Relaxed crystal structures

Zr3CuAl5 (P-3m1), relaxed in r2SCAN:
{"group": "P-3m1", "cell": {"a": 5.3, "c": 12.672}, "sites": [["Zr", "2c", 0, 0, 0.3771], ["Zr", "2d", "1/3", "2/3", 0.041], ["Zr", "2d", "1/3", "2/3", 0.2923], ["Cu", "2d", "1/3", "2/3", 0.6636], ["Al", "1a", 0, 0, 0], ["Al", "3f", 0.5, 0, 0.5], ["Al", "6i", 0.168, 0.832, 0.8257]]}

Mg3CuZn5 (P-3m1), relaxed in r2SCAN:
{"group": "P-3m1", "cell": {"a": 5.108, "c": 12.421}, "sites": [["Mg", "2c", 0, 0, 0.3749], ["Mg", "2d", "1/3", "2/3", 0.042], ["Mg", "2d", "1/3", "2/3", 0.2942], ["Cu", "2d", "1/3", "2/3", 0.6647], ["Zn", "1a", 0, 0, 0], ["Zn", "3f", 0.5, 0, 0.5], ["Zn", "6i", 0.1675, 0.8325, 0.8298]]}

Li3CuAl5 (P-3m1), relaxed in r2SCAN:
{"group": "P-3m1", "cell": {"a": 5.309, "c": 12.397}, "sites": [["Li", "2c", 0, 0, 0.3795], ["Li", "2d", "1/3", "2/3", 0.0431], ["Li", "2d", "1/3", "2/3", 0.295], ["Cu", "2d", "1/3", "2/3", 0.6607], ["Al", "1a", 0, 0, 0], ["Al", "3f", 0.5, 0, 0.5], ["Al", "6i", 0.1672, 0.8328, 0.822]]}

Mg3CuAl5 (P-3m1), relaxed in r2SCAN:
{"group": "P-3m1", "cell": {"a": 5.397, "c": 12.43}, "sites": [["Mg", "2c", 0, 0, 0.3779], ["Mg", "2d", "1/3", "2/3", 0.041], ["Mg", "2d", "1/3", "2/3", 0.2941], ["Cu", "2d", "1/3", "2/3", 0.6632], ["Al", "1a", 0, 0, 0], ["Al", "3f", 0.5, 0, 0.5], ["Al", "6i", 0.1676, 0.8324, 0.8256]]}

Mg5CuHg3 (P63/mcm), relaxed in r2SCAN:
{"group": "P6_3/mcm", "cell": {"a": 8.399, "c": 5.772}, "sites": [["Mg", "4d", "1/3", "2/3", 0], ["Mg", "6g", 0.2753, 0, 0.25], ["Cu", "2b", 0, 0, 0], ["Hg", "6g", 0.6225, 0, 0.25]]}

Mg5CuHg3 (P-31m), relaxed in r2SCAN:
{"group": "P-31m", "cell": {"a": 8.269, "c": 5.883}, "sites": [["Mg", "1a", 0, 0, 0], ["Mg", "1b", 0, 0, 0.5], ["Mg", "2d", "1/3", "2/3", 0.5], ["Mg", "6k", 0.3531, 0, 0.8123], ["Cu", "2c", "1/3", "2/3", 0], ["Hg", "6k", 0.3191, 0, 0.292]]}

Mg5CuAg3 (P-31m), relaxed in r2SCAN:
{"group": "P-31m", "cell": {"a": 8.04, "c": 5.717}, "sites": [["Mg", "1a", 0, 0, 0], ["Mg", "1b", 0, 0, 0.5], ["Mg", "2d", "1/3", "2/3", 0.5], ["Mg", "6k", 0.3505, 0, 0.8314], ["Cu", "2c", "1/3", "2/3", 0], ["Ag", "6k", 0.3231, 0, 0.3263]]}

Mg5CuHg3 (P-62m), relaxed in r2SCAN:
{"group": "P-62m", "cell": {"a": 8.02, "c": 3.166}, "sites": [["Cu", "1a", 0, 0, 0], ["Hg", "3f", 0.3655, 0, 0], ["Mg", "3g", 0.7388, 0, 0.5], ["Mg", "2d", "1/3", "2/3", 0.5]]}

Li5CuIn3 (P3m1), relaxed in r2SCAN:
{"group": "P3m1", "cell": {"a": 4.604, "c": 8.513}, "sites": [["Li", "1a", 0, 0, 0.982], ["Li", "1b", "1/3", "2/3", 0.0977], ["In", "1c", "2/3", "1/3", 0.2096], ["Cu", "1a", 0, 0, 0.297], ["Li", "1b", "1/3", "2/3", 0.4112], ["Li", "1c", "2/3", "1/3", 0.5319], ["In", "1a", 0, 0, 0.6143], ["In", "1b", "1/3", "2/3", 0.7634], ["Li", "1c", "2/3", "1/3", 0.8628]]}

Mg5CuHg3 (I4mm), relaxed in r2SCAN:
{"group": "I4mm", "cell": {"a": 3.306, "c": 32.176}, "sites": [["Cu", "2a", 0, 0, 0], ["Mg", "2a", 0, 0, 0.5458], ["Hg", "2a", 0, 0, 0.1024], ["Mg", "2a", 0, 0, 0.6581], ["Mg", "2a", 0, 0, 0.2259], ["Hg", "2a", 0, 0, 0.7816], ["Mg", "2a", 0, 0, 0.3401], ["Hg", "2a", 0, 0, 0.8978], ["Mg", "2a", 0, 0, 0.4542]]}

Mg5CuSn3 (P3m1), relaxed in r2SCAN:
{"group": "P3m1", "cell": {"a": 4.695, "c": 11.5}, "sites": [["Sn", "1a", 0, 0, 0], ["Sn", "1b", "1/3", "2/3", 0.3167], ["Sn", "1c", "2/3", "1/3", 0.653], ["Cu", "1a", 0, 0, 0.2466], ["Mg", "1b", "1/3", "2/3", 0.0778], ["Mg", "1c", "2/3", "1/3", 0.3908], ["Mg", "1b", "1/3", "2/3", 0.5677], ["Mg", "1a", 0, 0, 0.7425], ["Mg", "1c", "2/3", "1/3", 0.9091]]}

MgCuSn (F-43m), relaxed in r2SCAN:
{"group": "F-43m", "cell": {"a": 6.361}, "sites": [["Sn", "4a", 0, 0, 0], ["Cu", "4c", 0.25, 0.25, 0.25], ["Mg", "4d", 0.75, 0.75, 0.75]]}

Ca3CuCd5 (P-3m1), relaxed in PBEsol:
{"group": "P-3m1", "cell": {"a": 5.83, "c": 14.024}, "sites": [["Ca", "2c", 0, 0, 0.376], ["Ca", "2d", "1/3", "2/3", 0.0426], ["Ca", "2d", "1/3", "2/3", 0.2961], ["Cu", "2d", "1/3", "2/3", 0.662], ["Cd", "1a", 0, 0, 0], ["Cd", "3f", 0.5, 0, 0.5], ["Cd", "6i", 0.1686, 0.8314, 0.8248]]}

Mg3CuZn5 (P63/mcm), relaxed in r2SCAN:
{"group": "P6_3/mcm", "cell": {"a": 8.802, "c": 8.37}, "sites": [["Mg", "12k", 0.3371, 0, 0.0597], ["Cu", "4d", "1/3", "2/3", 0], ["Zn", "2b", 0, 0, 0], ["Zn", "6g", 0.8301, 0, 0.25], ["Zn", "12j", 0.5, 0.3338, 0.25]]}

Li3CuZn5 (P-3m1), relaxed in r2SCAN:
{"group": "P-3m1", "cell": {"a": 5.069, "c": 12.085}, "sites": [["Li", "2c", 0, 0, 0.3746], ["Li", "2d", "1/3", "2/3", 0.0415], ["Li", "2d", "1/3", "2/3", 0.2921], ["Cu", "2d", "1/3", "2/3", 0.6643], ["Zn", "1a", 0, 0, 0], ["Zn", "3f", 0.5, 0, 0.5], ["Zn", "6i", 0.1669, 0.8331, 0.8287]]}
